Relaxed structures from a DFT study of a neutral As atom on Si's site in H-covered 4H-SiC(0001)

They can include metastable forms, forms that only their symmetry keeps from distorting, and reference structures, such as a clean host or a free molecule. Many lattices were held, and may come from another functional. Learned potentials proposed many of the starting structures, and made any amorphous part.

A slab (1 As, 60 C, 24 H and 59 Si atoms, net moment 1 μB), relaxed in r2SCAN+rVV10 with the first 36 atoms held:
144
Lattice="10.6518 0 0 -5.3259 9.2247 0 0 0 25" pbc="T T F"
H 3.551 0 6
H 8.877 0 6
H 0.888 1.538 6
H 6.213 1.538 6
H -1.775 3.075 6
H 3.551 3.075 6
H 0.888 4.612 6
H 6.213 4.612 6
H -1.775 6.15 6
H 3.551 6.15 6
H -4.438 7.687 6
H 0.888 7.687 6
C 3.551 0 7.08
C 8.877 0 7.08
C 0.888 1.538 7.08
C 6.213 1.538 7.08
C -1.775 3.075 7.08
C 3.551 3.075 7.08
C 0.888 4.612 7.08
C 6.213 4.612 7.08
C -1.775 6.15 7.08
C 3.551 6.15 7.08
C -4.438 7.687 7.08
C 0.888 7.687 7.08
Si 1.775 0 7.707
Si 7.101 0 7.707
Si -0.888 1.538 7.707
Si 4.438 1.538 7.707
Si 1.775 3.075 7.707
Si 7.101 3.075 7.707
Si -0.888 4.612 7.707
Si 4.438 4.612 7.707
Si -3.551 6.15 7.707
Si 1.775 6.15 7.707
Si -0.888 7.687 7.707
Si 4.438 7.687 7.707
C 1.775 -0.001 9.596
C 7.101 -0.001 9.596
C -0.888 1.537 9.596
C 4.438 1.537 9.596
C 1.775 3.074 9.596
C 7.101 3.075 9.596
C -0.888 4.612 9.596
C 4.438 4.612 9.596
C -3.551 6.149 9.596
C 1.775 6.15 9.596
C -0.888 7.687 9.596
C 4.438 7.687 9.596
Si 3.551 -0.001 10.225
Si 8.876 0 10.225
Si 0.887 1.537 10.224
Si 6.214 1.537 10.225
Si -1.776 3.075 10.225
Si 3.551 3.075 10.224
Si 0.888 4.613 10.224
Si 6.214 4.612 10.225
Si -1.776 6.15 10.225
Si 3.551 6.15 10.225
Si -4.438 7.687 10.225
Si 0.887 7.687 10.225
C 3.552 0.001 12.112
C 8.877 0.001 12.111
C 0.888 1.538 12.111
C 6.214 1.538 12.111
C -1.775 3.076 12.111
C 3.552 3.076 12.112
C 0.888 4.614 12.111
C 6.215 4.614 12.111
C -1.775 6.151 12.111
C 3.552 6.151 12.111
C -4.437 7.688 12.111
C 0.888 7.689 12.111
Si 0 0 12.742
Si 5.327 0.002 12.745
Si 2.665 1.538 12.74
Si 7.99 1.539 12.745
Si 0 3.077 12.74
Si 5.33 3.077 12.742
Si -2.662 4.615 12.745
Si 2.665 4.616 12.739
Si 0 6.154 12.742
Si 5.328 6.152 12.744
Si -2.662 7.689 12.745
Si 2.664 7.69 12.745
C 0.002 0.004 14.64
C 5.33 0.007 14.64
C 2.667 1.544 14.64
C 7.993 1.545 14.639
C 0.004 3.082 14.64
C 5.333 3.082 14.639
C -2.659 4.62 14.639
C 2.668 4.621 14.638
C 0.002 6.16 14.639
C 5.33 6.157 14.639
C -2.659 7.694 14.64
C 2.667 7.695 14.639
Si 0.888 1.537 15.236
Si 3.559 3.082 15.236
Si 0.889 4.624 15.236
Si 3.556 0.002 15.265
Si 8.877 0.006 15.265
Si 6.218 1.541 15.265
Si -1.776 3.081 15.264
Si 6.218 4.62 15.265
Si -1.774 6.155 15.265
Si 3.556 6.16 15.264
Si -4.434 7.691 15.265
Si 0.893 7.695 15.265
C 0.867 1.501 17.146
C 3.591 3.079 17.146
C 0.871 4.649 17.145
C 3.552 -0.001 17.156
C 6.216 1.54 17.154
C -1.777 3.076 17.155
C 6.217 4.614 17.155
C -1.775 6.153 17.155
C 3.553 6.154 17.154
C 0.887 7.691 17.155
C 6.213 7.685 17.155
C 3.548 9.223 17.155
Si 7.1 0.001 17.773
Si 4.456 1.513 17.775
Si 9.732 1.532 17.776
As 1.774 3.073 17.761
Si 7.098 3.075 17.773
Si -0.918 4.616 17.774
Si 4.456 4.639 17.776
Si -3.55 6.149 17.773
Si 1.789 6.179 17.775
Si -0.886 7.684 17.774
Si 4.44 7.691 17.772
Si -3.539 9.194 17.776
H 1.768 0.006 19.268
H -0.879 1.534 19.268
H 4.415 1.538 19.267
H 1.763 3.052 19.273
H 7.095 3.065 19.265
H -0.876 4.592 19.266
H 4.416 4.594 19.268
H 1.77 6.121 19.267
H 7.097 6.141 19.265
H -0.892 7.677 19.266
H 4.433 7.679 19.264
H 1.769 9.217 19.265

A slab (1 As, 60 C, 24 H and 59 Si atoms, net moment 1 μB), relaxed in r2SCAN+rVV10 with the first 36 atoms held:
144
Lattice="10.6518 0 0 -5.3259 9.2247 0 0 0 25" pbc="T T F"
H 3.551 0 6
H 8.877 0 6
H 0.888 1.538 6
H 6.213 1.538 6
H -1.775 3.075 6
H 3.551 3.075 6
H 0.888 4.612 6
H 6.213 4.612 6
H -1.775 6.15 6
H 3.551 6.15 6
H -4.438 7.687 6
H 0.888 7.687 6
C 3.551 0 7.08
C 8.877 0 7.08
C 0.888 1.538 7.08
C 6.213 1.538 7.08
C -1.775 3.075 7.08
C 3.551 3.075 7.08
C 0.888 4.612 7.08
C 6.213 4.612 7.08
C -1.775 6.15 7.08
C 3.551 6.15 7.08
C -4.438 7.687 7.08
C 0.888 7.687 7.08
Si 1.775 0 7.707
Si 7.101 0 7.707
Si -0.888 1.538 7.707
Si 4.438 1.538 7.707
Si 1.775 3.075 7.707
Si 7.101 3.075 7.707
Si -0.888 4.612 7.707
Si 4.438 4.612 7.707
Si -3.551 6.15 7.707
Si 1.775 6.15 7.707
Si -0.888 7.687 7.707
Si 4.438 7.687 7.707
C 1.775 0 9.597
C -0.888 1.537 9.597
C 4.437 1.536 9.597
C 1.774 3.073 9.597
C 7.1 3.075 9.596
C -0.888 4.611 9.597
C 4.439 4.613 9.596
C 7.101 6.148 9.596
C 1.775 6.15 9.596
C -0.887 7.686 9.596
C 4.438 7.686 9.597
C 1.774 9.223 9.596
Si 8.874 0.001 10.222
Si 0.887 1.536 10.221
Si 6.214 1.538 10.225
Si 3.552 3.078 10.222
Si 8.873 3.073 10.223
Si 0.89 4.615 10.222
Si 6.213 4.611 10.225
Si 3.549 6.148 10.226
Si -1.776 6.151 10.225
Si -4.437 7.686 10.222
Si 0.887 7.686 10.225
Si -1.775 9.221 10.223
C 3.553 -0.001 12.111
C 8.874 0 12.109
C 0.889 1.539 12.12
C 6.214 1.538 12.111
C -1.777 3.077 12.111
C 3.553 3.078 12.109
C 0.889 4.616 12.109
C 6.215 4.614 12.113
C -1.775 6.151 12.111
C 3.552 6.152 12.114
C -4.437 7.686 12.109
C 0.889 7.689 12.113
Si 5.33 0.005 12.744
Si 2.676 1.542 12.72
Si 7.988 1.538 12.737
Si -0.002 3.088 12.72
Si 5.328 3.075 12.74
Si -2.66 4.618 12.744
Si 2.664 4.615 12.736
Si -0.001 6.152 12.74
Si 5.327 6.154 12.744
Si -2.662 7.687 12.737
Si 2.665 7.69 12.744
Si 5.321 9.217 12.715
C 5.333 0.01 14.64
C 2.707 1.548 14.628
C 7.993 1.545 14.636
C -0.013 3.118 14.628
C 5.333 3.083 14.637
C -2.658 4.623 14.64
C 2.668 4.622 14.636
C 0.003 6.16 14.637
C 5.33 6.158 14.641
C -2.658 7.695 14.636
C 2.668 7.695 14.641
C 5.312 9.201 14.626
Si 8.854 0.006 15.275
As 0.89 1.543 15.281
Si 6.216 1.546 15.269
Si 3.573 3.107 15.274
Si 8.852 3.085 15.277
Si 0.904 4.648 15.274
Si 6.217 4.619 15.271
Si -1.769 6.156 15.269
Si 3.556 6.159 15.272
Si -4.422 7.671 15.275
Si 0.891 7.694 15.271
Si -1.755 9.209 15.277
C 3.553 0.003 17.159
C 8.877 0.003 17.16
C 0.889 1.541 17.215
C 6.215 1.541 17.157
C -1.774 3.079 17.159
C 3.553 3.079 17.159
C 0.89 4.616 17.159
C 6.216 4.617 17.157
C -1.773 6.152 17.157
C 3.553 6.154 17.156
C -4.436 7.689 17.16
C 0.89 7.691 17.157
Si 7.096 0.002 17.78
Si 4.442 1.54 17.778
Si 9.737 1.541 17.791
Si 1.791 3.102 17.796
Si 7.098 3.079 17.775
Si -0.888 4.616 17.778
Si 4.443 4.621 17.774
Si -3.547 6.147 17.78
Si 1.78 6.159 17.775
Si -0.882 7.687 17.775
Si 4.438 7.687 17.779
Si -3.534 9.203 17.792
H 4.432 1.535 19.269
H 9.76 1.534 19.28
H 1.773 3.071 19.284
H 7.099 3.071 19.266
H -0.887 4.606 19.269
H 4.435 4.608 19.266
H 1.773 6.145 19.266
H 7.101 6.148 19.271
H -0.89 7.683 19.266
H 4.439 7.688 19.269
H -3.552 9.219 19.281
H 1.773 9.224 19.271

A slab (1 As, 60 C, 24 H and 59 Si atoms, net moment 1 μB), relaxed in r2SCAN+rVV10 with the first 36 atoms held:
144
Lattice="10.6518 0 0 -5.3259 9.2247 0 0 0 25" pbc="T T F"
H 3.551 0 6
H 8.877 0 6
H 0.888 1.538 6
H 6.213 1.538 6
H -1.775 3.075 6
H 3.551 3.075 6
H 0.888 4.612 6
H 6.213 4.612 6
H -1.775 6.15 6
H 3.551 6.15 6
H -4.438 7.687 6
H 0.888 7.687 6
C 3.551 0 7.08
C 8.877 0 7.08
C 0.888 1.538 7.08
C 6.213 1.538 7.08
C -1.775 3.075 7.08
C 3.551 3.075 7.08
C 0.888 4.612 7.08
C 6.213 4.612 7.08
C -1.775 6.15 7.08
C 3.551 6.15 7.08
C -4.438 7.687 7.08
C 0.888 7.687 7.08
Si 1.775 0 7.707
Si 7.101 0 7.707
Si -0.888 1.538 7.707
Si 4.438 1.538 7.707
Si 1.775 3.075 7.707
Si 7.101 3.075 7.707
Si -0.888 4.612 7.707
Si 4.438 4.612 7.707
Si -3.551 6.15 7.707
Si 1.775 6.15 7.707
Si -0.888 7.687 7.707
Si 4.438 7.687 7.707
C 7.1 -0.001 9.596
C 4.438 1.537 9.599
C 9.76 1.537 9.596
C 1.775 3.074 9.598
C 7.1 3.074 9.596
C -0.888 4.611 9.596
C 4.44 4.615 9.596
C -3.55 6.149 9.596
C 1.775 6.149 9.596
C -0.886 7.683 9.596
C 4.438 7.687 9.596
C -3.552 9.223 9.598
Si 0.881 1.536 10.201
Si 6.217 1.538 10.228
Si -1.777 3.077 10.227
Si 3.554 3.081 10.202
Si 0.886 4.616 10.228
Si 6.217 4.613 10.227
Si -1.776 6.147 10.227
Si 3.55 6.153 10.227
Si 0.89 7.687 10.227
Si 6.211 7.683 10.228
Si -1.773 9.218 10.201
Si 3.549 9.222 10.227
C 8.874 0.002 12.112
C 0.846 1.536 12.099
C 6.215 1.54 12.115
C -1.777 3.076 12.111
C 3.575 3.117 12.1
C 0.889 4.614 12.115
C 6.218 4.618 12.112
C -1.772 6.149 12.112
C 3.553 6.156 12.112
C -4.438 7.688 12.114
C 0.889 7.686 12.111
C -1.755 9.188 12.099
As 2.666 1.543 12.742
Si 7.993 1.541 12.747
Si -2.66 4.616 12.745
Si 0.001 6.156 12.747
Si 5.327 6.152 12.746
Si 2.664 7.692 12.745
Si -0.015 3.099 12.752
Si 5.357 3.086 12.752
Si 2.656 4.645 12.752
Si -2.671 7.665 12.752
Si 0.03 9.224 12.752
Si 5.31 9.206 12.752
C 0.006 0.01 14.642
C 5.333 0.011 14.642
C 7.995 1.548 14.641
C 0.006 3.087 14.641
C 5.334 3.086 14.642
C -2.656 4.623 14.64
C 2.669 4.625 14.642
C 0.006 6.161 14.641
C 5.332 6.161 14.641
C -2.657 7.697 14.642
C 2.669 7.698 14.64
C 2.67 1.549 14.68
Si 8.878 0.01 15.272
Si 0.868 1.548 15.283
Si 6.222 1.547 15.273
Si -1.774 3.086 15.271
Si 3.57 3.108 15.283
Si 0.892 4.625 15.273
Si 6.222 4.626 15.271
Si -1.767 6.155 15.271
Si 3.558 6.164 15.271
Si -4.434 7.695 15.273
Si 0.896 7.694 15.271
Si -1.757 9.212 15.283
C 3.555 0.008 17.161
C 8.881 0.008 17.158
C 0.893 1.545 17.16
C 6.218 1.545 17.158
C -1.771 3.082 17.157
C 3.555 3.082 17.16
C 0.892 4.62 17.158
C 6.218 4.62 17.157
C -1.771 6.157 17.158
C 3.555 6.158 17.157
C -4.434 7.694 17.158
C 0.892 7.695 17.158
Si 1.778 0.005 17.778
Si 7.105 0.007 17.777
Si -0.887 1.545 17.779
Si 4.445 1.545 17.777
Si 1.779 3.085 17.777
Si 7.106 3.083 17.776
Si -0.884 4.62 17.776
Si 4.445 4.623 17.778
Si -3.545 6.157 17.776
Si 1.78 6.158 17.777
Si -0.881 7.691 17.778
Si 4.442 7.695 17.777
H 1.78 0.008 19.268
H 7.104 0.006 19.267
H -0.883 1.543 19.269
H 4.439 1.543 19.267
H 1.78 3.078 19.267
H 7.105 3.081 19.267
H -0.884 4.618 19.267
H 4.441 4.617 19.268
H -3.547 6.156 19.267
H 1.78 6.155 19.267
H -0.885 7.694 19.269
H 4.442 7.694 19.267

A slab (1 As, 60 C, 23 H and 59 Si atoms), relaxed in r2SCAN+rVV10 with the first 36 atoms held:
143
Lattice="10.6518 0 0 -5.3259 9.2247 0 0 0 25" pbc="T T F"
H 3.551 0 6
H 8.877 0 6
H 0.888 1.538 6
H 6.213 1.538 6
H -1.775 3.075 6
H 3.551 3.075 6
H 0.888 4.612 6
H 6.213 4.612 6
H -1.775 6.15 6
H 3.551 6.15 6
H -4.438 7.687 6
H 0.888 7.687 6
C 3.551 0 7.08
C 8.877 0 7.08
C 0.888 1.538 7.08
C 6.213 1.538 7.08
C -1.775 3.075 7.08
C 3.551 3.075 7.08
C 0.888 4.612 7.08
C 6.213 4.612 7.08
C -1.775 6.15 7.08
C 3.551 6.15 7.08
C -4.438 7.687 7.08
C 0.888 7.687 7.08
Si 1.775 0 7.707
Si 7.101 0 7.707
Si -0.888 1.538 7.707
Si 4.438 1.538 7.707
Si 1.775 3.075 7.707
Si 7.101 3.075 7.707
Si -0.888 4.612 7.707
Si 4.438 4.612 7.707
Si -3.551 6.15 7.707
Si 1.775 6.15 7.707
Si -0.888 7.687 7.707
Si 4.438 7.687 7.707
C 1.775 0 9.595
C 7.101 0 9.595
C -0.888 1.537 9.596
C 4.438 1.538 9.596
C 1.775 3.075 9.595
C 7.101 3.075 9.595
C -0.888 4.612 9.596
C 4.438 4.612 9.595
C -3.55 6.15 9.595
C 1.775 6.15 9.595
C -0.888 7.687 9.596
C 4.438 7.687 9.596
Si 3.551 0 10.225
Si 8.877 0 10.225
Si 0.888 1.538 10.226
Si 6.213 1.538 10.225
Si -1.775 3.075 10.226
Si 3.551 3.075 10.226
Si 0.888 4.612 10.226
Si 6.214 4.613 10.225
Si -1.775 6.15 10.226
Si 3.55 6.15 10.226
Si -4.438 7.687 10.226
Si 0.888 7.687 10.225
C 3.55 0 12.109
C 8.877 0 12.109
C 0.888 1.537 12.109
C 6.213 1.537 12.109
C -1.775 3.075 12.109
C 3.55 3.075 12.109
C 0.888 4.612 12.109
C 6.214 4.612 12.109
C -1.775 6.15 12.109
C 3.55 6.149 12.11
C -4.438 7.687 12.109
C 0.887 7.687 12.109
Si 0 0 12.746
Si 5.326 0 12.745
Si 2.663 1.538 12.744
Si 7.989 1.538 12.744
Si 0.001 3.075 12.744
Si 5.326 3.075 12.745
Si -2.663 4.612 12.745
Si 2.663 4.612 12.745
Si 0 6.15 12.745
Si 5.326 6.15 12.744
Si -2.663 7.687 12.744
Si 2.663 7.687 12.744
C 0.001 0.001 14.636
C 5.326 0 14.636
C 2.663 1.538 14.636
C 7.989 1.537 14.635
C 0 3.075 14.636
C 5.324 3.075 14.636
C -2.663 4.612 14.636
C 2.663 4.612 14.636
C 0.001 6.148 14.636
C 5.326 6.149 14.635
C -2.663 7.687 14.635
C 2.663 7.687 14.635
Si 3.55 0.001 15.263
Si 8.877 0 15.262
Si 0.891 1.543 15.265
Si 6.213 1.538 15.261
Si -1.775 3.075 15.263
Si 3.543 3.075 15.265
Si 0.891 4.606 15.265
Si 6.213 4.611 15.262
Si -1.775 6.15 15.262
Si 3.55 6.149 15.263
Si -4.439 7.688 15.262
Si 0.887 7.686 15.262
C 3.55 0.001 17.15
C 0.877 1.518 17.141
C 6.217 1.537 17.147
C -1.774 3.075 17.15
C 3.572 3.075 17.141
C 0.877 4.631 17.141
C 6.217 4.612 17.148
C 3.55 6.148 17.15
C -1.778 6.153 17.147
C 0.886 7.69 17.148
C 6.212 7.683 17.148
C 3.548 9.221 17.147
Si 7.101 0 17.766
Si 4.446 1.534 17.768
Si 9.757 1.532 17.768
Si 7.102 3.075 17.767
Si -0.895 4.617 17.768
Si 4.445 4.616 17.768
Si -3.551 6.149 17.766
Si 1.774 6.158 17.768
Si -0.888 7.688 17.767
Si 4.438 7.686 17.767
Si -3.552 9.216 17.768
As 1.775 3.075 18.039
H 1.776 0.002 19.259
H 7.101 0 19.257
H -0.887 1.538 19.259
H 4.436 1.538 19.259
H 7.101 3.075 19.258
H -0.886 4.611 19.259
H 4.436 4.612 19.259
H -3.551 6.149 19.257
H 1.776 6.147 19.259
H -0.887 7.687 19.258
H 4.438 7.688 19.258
